Relaxed structures from a DFT study of gaseous NiCp(allyl); name: (allyl)(cyclopentadienyl)nickel

They can include metastable forms and fragments. An ion may have rearranged or come apart. Learned potentials proposed many of the starting structures.

The cation of NiCp(allyl) (8 C, 10 H and 1 Ni atoms, charge +1, doublet), relaxed in ωB97X-D3(BJ):
19
pbc="F F F"
Ni 1.268 -0.307 0.354
C -0.771 -1.021 1.012
C -1.143 -0.24 -0.238
C -0.196 -0.847 -1.254
C 0.421 -1.959 -0.73
C 0.065 -2.066 0.695
H -1.211 -0.84 1.996
H -2.183 -0.487 -0.531
H -0.127 -0.517 -2.293
H 1.067 -2.653 -1.273
H 0.403 -2.854 1.372
C -0.982 1.29 -0.074
C 0.352 1.597 0.591
C 1.54 1.763 -0.074
H -1.801 1.687 0.543
H -1.046 1.774 -1.06
H 0.332 1.786 1.673
H 1.58 1.79 -1.169
H 2.433 2.104 0.461

The anion of NiCp(allyl) (8 C, 10 H and 1 Ni atoms, charge -1, doublet), relaxed in ωB97X-D3(BJ):
19
pbc="F F F"
Ni -0.136 0.241 -0.156
C 1.702 -1.099 -0.506
C 0.523 -1.558 -1.172
C -0.371 -2.047 -0.17
C 0.261 -1.905 1.095
C 1.538 -1.321 0.888
H 2.577 -0.659 -0.988
H 0.36 -1.584 -2.252
H -1.365 -2.462 -0.348
H -0.181 -2.16 2.062
H 2.254 -1.047 1.666
C -2.002 1.314 -0.005
C -0.831 1.979 0.443
C 0.258 2.349 -0.387
H -2.347 1.442 -1.039
H -2.77 1.038 0.726
H -0.701 2.097 1.53
H 0.094 2.559 -1.452
H 1.135 2.826 0.064
